Relaxed surfaces of UZr2N3 (C2/m)

Miller indices refer to the conventional cell with roughly a = 5.7 Å, b = 9.9 Å, c = 5.7 Å, beta = 109.5°. A slab's termination, or an adsorbate's site, needn't be the most stable one. Unless it was free, the lattice is the bulk crystal's, which may come from another functional.

A (131) slab (60 N, 20 U and 40 Zr atoms), relaxed in r2SCAN:
120
Lattice="9.3661 0 0 4.4767 14.1 0 0 0 24.9241" pbc="T T F"
U 4.655 1.249 7.699
N 4.557 3.61 7.667
U 9.188 5.916 7.733
N 6.844 5.973 7.667
U 11.576 8.299 7.699
N 11.478 10.66 7.667
N 4.399 13.023 7.667
U 6.744 12.966 7.733
N 6.97 1.236 7.788
N 2.213 1.281 7.757
N 9.271 3.557 7.781
N 2.249 5.886 7.77
N 4.525 8.286 7.788
N 9.134 8.331 7.757
N 6.826 10.607 7.781
N 9.171 12.936 7.77
Zr 9.258 1.287 7.906
Zr 2.235 3.571 7.913
Zr 4.594 5.854 7.897
Zr 6.814 8.337 7.906
Zr 9.157 10.621 7.913
Zr 11.516 12.904 7.897
Zr 6.902 3.619 7.985
Zr 4.457 10.669 7.985
N 9.299 1.265 10.033
N 2.21 3.57 10.032
N 6.854 8.315 10.033
N 9.131 10.62 10.032
N 4.652 1.143 10.075
Zr 2.296 1.198 10.126
Zr 6.973 1.191 10.14
Zr 9.288 3.532 10.126
Zr 2.219 5.925 10.129
N 9.307 5.882 10.091
N 4.496 5.967 10.072
Zr 4.528 8.241 10.14
Zr 9.218 8.248 10.126
N 11.574 8.193 10.075
Zr 6.843 10.582 10.126
N 6.863 12.932 10.091
Zr 9.14 12.975 10.129
N 11.417 13.017 10.072
N 7.019 3.467 10.188
U 4.614 3.553 10.173
U 6.913 5.896 10.156
N 4.574 10.517 10.188
U 11.535 10.603 10.173
U 4.468 12.946 10.156
Zr 4.668 1.12 12.431
N 6.962 1.185 12.399
N 9.284 3.551 12.45
N 2.243 5.898 12.394
N 4.517 8.235 12.399
Zr 11.589 8.17 12.431
N 6.84 10.601 12.45
N 9.164 12.948 12.394
N 2.389 1.108 12.475
U 9.359 1.15 12.462
U 2.314 3.51 12.462
N 4.712 3.475 12.525
Zr 7.006 3.54 12.493
N 6.986 5.812 12.53
Zr 4.614 5.855 12.462
Zr 9.297 5.855 12.462
U 6.914 8.2 12.462
N 9.31 8.158 12.475
N 11.633 10.525 12.525
Zr 4.561 10.59 12.493
U 9.236 10.56 12.462
N 4.541 12.862 12.53
Zr 6.853 12.905 12.462
Zr 11.536 12.905 12.462
N 4.654 1.192 14.736
N 11.576 8.242 14.736
Zr 2.385 1.127 14.799
U 7.059 1.107 14.751
Zr 4.701 3.468 14.784
N 7.021 3.516 14.849
Zr 9.377 3.461 14.798
U 2.316 5.813 14.768
Zr 7.01 5.784 14.795
N 9.287 5.827 14.833
U 4.615 8.157 14.751
Zr 9.307 8.177 14.799
Zr 6.932 10.511 14.798
Zr 11.622 10.518 14.784
N 4.576 10.566 14.849
Zr 4.565 12.834 14.795
N 6.843 12.877 14.833
U 9.237 12.864 14.768
N 9.463 1.089 14.893
N 2.375 3.395 14.891
N 4.733 5.743 14.852
N 7.019 8.139 14.893
N 9.296 10.445 14.891
N 11.654 12.793 14.852
Zr 4.771 1.041 16.939
Zr 11.693 8.091 16.939
Zr 9.438 1.089 17.011
Zr 2.415 3.373 17.018
Zr 4.634 5.856 17.028
Zr 6.993 8.139 17.011
Zr 9.336 10.423 17.018
Zr 11.555 12.906 17.028
N 2.402 1.103 17.143
N 4.704 3.424 17.136
N 9.324 8.153 17.143
N 11.625 10.474 17.136
U 7.018 3.411 17.225
N 9.46 3.379 17.167
N 6.979 5.824 17.154
U 9.406 5.793 17.191
N 7.016 10.429 17.167
U 4.574 10.461 17.225
U 6.962 12.843 17.191
N 4.535 12.874 17.154
N 7.116 1.05 17.257
N 2.385 5.736 17.257
N 4.672 8.1 17.257
N 9.306 12.786 17.257

A (10-1) slab (36 N, 12 U and 24 Zr atoms), relaxed in r2SCAN:
72
Lattice="6.7054 0 0 0 9.8838 0 0 0 27.2199" pbc="T T F"
N 1.723 3.312 7.641
N 1.723 6.571 7.641
N 1.738 0 7.741
U 6.694 1.694 7.704
U 6.694 8.19 7.704
N 4.962 0 7.754
N 5.024 3.299 7.777
N 5.024 6.584 7.778
Zr 3.337 1.635 7.888
Zr 3.32 4.942 7.88
Zr 3.337 8.249 7.889
Zr 0.055 4.942 7.959
N 3.371 1.618 10.002
N 3.371 8.265 10.002
Zr 1.636 0 10.119
Zr 4.994 0 10.09
N 6.622 1.632 10.051
U 1.64 3.295 10.144
Zr 4.989 3.325 10.128
N 3.404 4.942 10.069
U 1.64 6.589 10.144
Zr 4.989 6.559 10.129
N 6.622 8.252 10.051
N 6.562 4.942 10.154
N 4.998 0 12.426
Zr 6.609 1.596 12.434
U 3.256 1.66 12.421
N 4.996 3.305 12.418
Zr 3.26 4.942 12.44
Zr 6.604 4.942 12.445
N 4.996 6.578 12.418
U 3.256 8.224 12.421
Zr 6.609 8.288 12.434
N 1.514 0 12.466
N 1.521 3.313 12.53
N 1.521 6.571 12.53
N 6.62 1.629 14.69
N 6.621 8.255 14.69
Zr 1.537 0 14.775
Zr 4.882 0 14.78
N 3.146 1.637 14.802
Zr 1.533 3.346 14.786
U 4.885 3.282 14.799
N 3.143 4.942 14.794
N 6.627 4.942 14.754
Zr 1.533 6.538 14.786
U 4.885 6.602 14.799
N 3.146 8.247 14.802
N 1.58 0 17.066
Zr 3.153 1.617 17.092
U 6.501 1.647 17.076
Zr 3.147 4.942 17.13
Zr 6.505 4.942 17.101
U 6.501 8.237 17.076
Zr 3.153 8.267 17.091
N 4.737 0 17.151
N 1.519 3.31 17.169
N 4.771 3.324 17.218
N 1.519 6.574 17.169
N 4.771 6.56 17.218
Zr 1.382 0 19.26
Zr 4.822 0 19.34
Zr 4.804 3.307 19.332
Zr 4.804 6.577 19.331
N 3.118 1.643 19.443
N 3.118 8.241 19.442
U 1.448 3.248 19.516
N 3.179 4.942 19.466
N 6.404 4.942 19.479
U 1.448 6.636 19.516
N 6.419 1.63 19.579
N 6.419 8.255 19.579

A (021) slab (36 N, 12 U and 24 Zr atoms, net moment 0.8 μB), relaxed in r2SCAN:
72
Lattice="5.7033 0 0 1.9544 14.7952 0 0 0 26.4522" pbc="T T F"
Zr 5.504 3.264 7.998
N 4.504 1.276 8.132
N 5.473 8.44 8.251
Zr 4.703 6.452 8.499
Zr 5.569 13.916 8.53
N 3.778 4.389 8.693
N 4.695 11.931 8.742
U 3.875 9.752 8.758
U 2.744 2.267 8.954
N 1.935 0.006 9.303
N 2.951 7.402 9.265
Zr 1.995 5.348 9.611
Zr 2.961 12.767 9.737
N 0.911 3.326 9.935
N 2.03 10.699 9.889
U 6.756 8.502 10.024
U 5.7 1.082 10.171
N 5.693 6.358 10.379
N 6.632 13.733 10.355
Zr 5.823 11.667 10.698
Zr 4.752 4.266 10.814
N 4.817 9.542 10.961
N 3.76 2.152 11.136
Zr 3.86 7.399 11.405
Zr 2.86 0.004 11.463
N 2.844 5.255 11.636
N 3.873 12.616 11.642
Zr 1.874 3.129 12.049
Zr 2.93 10.507 11.998
N 1.991 8.476 12.277
N 0.948 1.07 12.393
U 0.974 6.31 12.611
U 1.931 13.705 12.628
N 6.734 11.478 12.821
N 5.711 4.095 12.918
Zr 5.791 9.441 13.179
Zr 4.718 2.053 13.274
N 4.799 7.398 13.534
N 3.776 0.015 13.631
U 3.832 5.184 13.841
U 4.829 12.584 13.824
N 3.859 10.423 14.059
N 2.815 3.018 14.175
Zr 2.933 8.365 14.403
Zr 1.876 0.987 14.454
N 1.962 6.239 14.816
N 2.887 13.673 14.811
Zr 0.946 4.095 15.047
Zr 1.946 11.49 14.989
N 6.749 9.342 15.316
N 5.692 1.951 15.492
Zr 5.757 7.227 15.638
Zr 6.641 14.622 15.755
N 4.816 5.136 16.073
N 5.832 12.556 16.097
U 4.809 10.412 16.281
U 3.754 2.992 16.428
N 3.895 8.168 16.517
N 2.776 0.795 16.563
Zr 3.799 13.522 16.715
Zr 2.811 6.146 16.842
N 2.871 11.488 17.149
N 1.855 4.092 17.187
U 2.062 9.227 17.499
U 0.931 1.742 17.694
N 2.066 14.358 17.711
N 1.028 7.105 17.759
Zr 6.894 12.373 17.923
Zr 5.806 5.041 17.953
N 5.036 3.054 18.201
N 6.005 10.217 18.32
Zr 5.005 8.23 18.454

A (11-1) slab (36 N, 12 U and 24 Zr atoms), relaxed in r2SCAN with the first 28 atoms held:
72
Lattice="6.7054 0 0 -3.2566 10.9367 0 0 0 28.1996" pbc="T T F"
N 4.992 1.009 11.941
N 3.364 6.477 11.941
N 1.521 0.968 12.027
N -0.107 6.436 12.027
Zr -0.096 2.462 12.682
Zr 3.257 2.462 12.682
Zr -1.724 7.93 12.682
Zr 1.628 7.93 12.682
N 4.992 3.955 13.337
N 3.364 9.424 13.337
N 1.521 3.915 13.423
N -0.107 9.383 13.423
Zr 1.532 0.012 14.112
U 3.257 5.433 14.089
Zr -0.096 5.48 14.112
U 1.628 10.901 14.089
N 3.14 1.45 14.818
N -0.076 1.469 14.777
N -1.704 6.938 14.777
N 1.512 6.918 14.818
Zr 1.532 2.907 15.484
U 4.885 2.955 15.506
Zr -0.096 8.376 15.484
U 3.257 8.423 15.506
N -0.085 4.473 16.173
N -1.714 9.941 16.173
N 3.15 4.432 16.258
N 1.521 9.9 16.258
N 1.639 3.245 8.063
N 0.011 8.713 8.063
Zr 0.048 4.51 8.649
Zr 3.251 4.536 8.599
Zr -1.58 9.979 8.649
Zr 1.623 10.004 8.599
N 3.382 0.491 9.072
N 1.754 5.959 9.072
N -0.108 0.458 9.183
N -1.737 5.926 9.183
U 1.618 1.941 9.722
U -0.011 7.409 9.722
Zr 4.987 1.892 9.937
Zr 3.358 7.361 9.937
N 3.341 3.462 10.509
N 1.713 8.93 10.509
N -0.113 3.422 10.558
N -1.742 8.89 10.558
Zr 4.975 4.902 11.278
U 1.606 4.967 11.348
U -0.023 10.436 11.348
Zr 3.347 10.37 11.278
Zr 3.15 0.473 16.903
Zr 6.536 0.465 16.87
Zr 1.522 5.942 16.903
Zr 4.907 5.934 16.87
N 1.51 1.921 17.691
N 4.811 1.893 17.676
N -0.118 7.389 17.691
N 3.182 7.362 17.676
Zr 3.164 3.528 18.253
Zr 1.536 8.997 18.253
U -0.168 3.442 18.384
U -1.797 8.91 18.384
N 4.771 4.945 18.99
N 1.587 4.952 18.983
N -0.041 10.42 18.983
N 3.142 10.414 18.99
Zr 4.875 0.89 19.533
Zr 3.246 6.358 19.533
U 1.447 0.808 19.802
U -0.181 6.277 19.802
N -0.159 2.081 20.162
N -1.788 7.549 20.162

A (021) slab (36 N, 12 U and 24 Zr atoms), relaxed in r2SCAN with the first 28 atoms held:
72
Lattice="5.7033 0 0 1.9544 14.7952 0 0 0 26.2087" pbc="T T F"
N 1.929 6.265 11.144
N 2.906 13.663 11.144
Zr 0.977 4.096 11.387
Zr 1.954 11.494 11.387
N 5.729 1.927 11.631
N 6.706 9.325 11.631
Zr 5.743 7.215 12.034
Zr 6.72 14.612 12.034
N 4.806 5.172 12.353
N 5.783 12.569 12.353
U 3.829 2.991 12.619
U 4.806 10.388 12.619
N 2.877 0.804 12.882
N 3.854 8.201 12.882
Zr 2.892 6.144 13.226
Zr 3.869 13.542 13.226
N 1.929 4.087 13.57
N 2.906 11.485 13.57
U 0.977 1.9 13.834
U 1.954 9.298 13.834
N 0.977 7.117 14.099
N 1.954 14.514 14.099
Zr 5.743 5.074 14.418
Zr 6.72 12.472 14.418
N 4.781 2.964 14.821
N 5.758 10.362 14.821
Zr 3.829 0.795 15.065
Zr 4.806 8.192 15.065
Zr 3.67 7.377 7.977
Zr 4.648 14.774 7.977
N 2.677 5.376 8.12
N 3.655 12.773 8.12
Zr 1.894 3.2 8.48
Zr 2.871 10.597 8.48
N 0.981 1.132 8.649
N 1.958 8.53 8.649
U 0.915 6.357 8.929
U 1.892 13.755 8.929
N 5.805 4.077 9.241
N 6.783 11.475 9.241
Zr 4.892 2.062 9.582
Zr 5.869 9.46 9.582
N 3.802 0.031 9.904
N 4.779 7.429 9.904
U 3.875 5.176 10.139
U 4.853 12.574 10.139
N 2.845 3.036 10.386
N 3.822 10.434 10.386
Zr 1.929 0.971 10.776
Zr 2.906 8.369 10.776
N 3.868 6.042 15.45
N 4.845 13.44 15.45
Zr 2.85 3.928 15.717
Zr 3.827 11.326 15.717
N 2.006 1.847 16.108
N 2.983 9.245 16.108
U 1.937 7.084 16.393
U 2.914 14.481 16.393
N 0.944 4.91 16.535
N 1.921 12.307 16.535
Zr 5.712 2.841 16.709
Zr 6.689 10.238 16.709
N 4.735 0.763 17.188
N 5.712 8.16 17.188
N 3.987 3.732 17.678
U 4.793 5.838 17.684
N 4.964 11.13 17.678
U 5.77 13.236 17.684
Zr 3.084 1.715 17.929
Zr 4.062 9.112 17.929
N 3.193 7.175 18.217
N 4.171 14.573 18.217

A (111) slab (48 N, 16 U and 32 Zr atoms), relaxed in r2SCAN:
96
Lattice="9.3661 0 0 4.6143 10.4367 0 0 0 27.18" pbc="T T F"
U 4.694 2.5 7.741
U 7.001 7.719 7.741
N 7.023 2.487 7.928
N 9.33 7.706 7.928
Zr 9.285 2.435 8.007
N 2.258 2.481 7.953
N 4.565 7.699 7.953
Zr 11.592 7.653 8.007
N 9.317 0.557 8.766
N 11.624 5.776 8.766
N 4.69 0.594 8.879
N 6.997 5.812 8.879
Zr 2.265 0.57 8.986
Zr 7.018 0.603 9.017
Zr 4.572 5.788 8.986
Zr 9.325 5.821 9.017
N 4.719 3.596 9.801
U 2.291 3.686 9.839
Zr 7.013 3.748 9.83
N 9.262 3.696 9.8
N 7.026 8.815 9.801
U 4.598 8.904 9.839
N 11.569 8.914 9.8
Zr 9.32 8.967 9.83
N 6.967 1.567 10.909
N 9.274 6.786 10.909
N 2.402 1.538 10.99
Zr 4.675 1.552 10.969
U 9.367 1.564 11.036
N 4.709 6.756 10.99
Zr 6.983 6.771 10.969
U 11.674 6.782 11.036
N 6.994 4.707 11.926
N 9.301 9.926 11.926
Zr 4.682 4.663 11.986
Zr 9.355 4.677 12.004
Zr 6.989 9.881 11.986
Zr 11.662 9.895 12.004
N 2.361 4.666 12.08
N 4.669 9.885 12.08
N 4.679 2.629 13.027
N 6.986 7.847 13.027
Zr 2.391 2.623 13.052
U 7.061 2.583 13.06
N 9.45 2.597 13.15
Zr 4.698 7.841 13.052
U 9.368 7.802 13.06
N 11.757 7.815 13.15
N 2.361 0.469 14.03
N 4.668 5.687 14.03
Zr 9.42 0.442 14.128
U 4.749 0.482 14.12
U 7.057 5.7 14.12
Zr 11.727 5.661 14.128
N 7.132 0.436 14.153
N 9.439 5.655 14.153
N 2.39 3.617 15.1
N 4.698 8.836 15.1
Zr 4.763 3.607 15.176
Zr 9.436 3.621 15.194
Zr 7.07 8.825 15.176
Zr 11.743 8.839 15.194
N 7.124 3.576 15.254
N 9.431 8.795 15.254
U 2.444 1.501 16.144
U 4.751 6.72 16.144
Zr 7.135 1.513 16.211
N 9.408 1.527 16.19
Zr 9.442 6.731 16.211
N 11.716 6.746 16.19
N 4.844 1.498 16.271
N 7.151 6.716 16.271
U 2.461 4.598 17.341
U 4.768 9.816 17.341
Zr 7.105 4.535 17.35
N 4.856 4.588 17.38
N 9.399 4.687 17.379
N 7.163 9.806 17.38
Zr 9.412 9.754 17.35
N 11.706 9.906 17.379
Zr 4.792 2.462 18.163
Zr 9.546 2.495 18.194
Zr 7.1 7.681 18.163
Zr 11.853 7.714 18.194
N 7.121 2.472 18.301
N 9.428 7.69 18.301
N 2.494 2.508 18.414
N 4.801 7.726 18.414
Zr 2.526 0.631 19.173
N 9.553 0.584 19.227
Zr 4.833 5.849 19.173
N 11.86 5.803 19.227
N 4.788 0.578 19.252
N 7.095 5.796 19.252
U 7.117 0.565 19.439
U 9.424 5.783 19.439
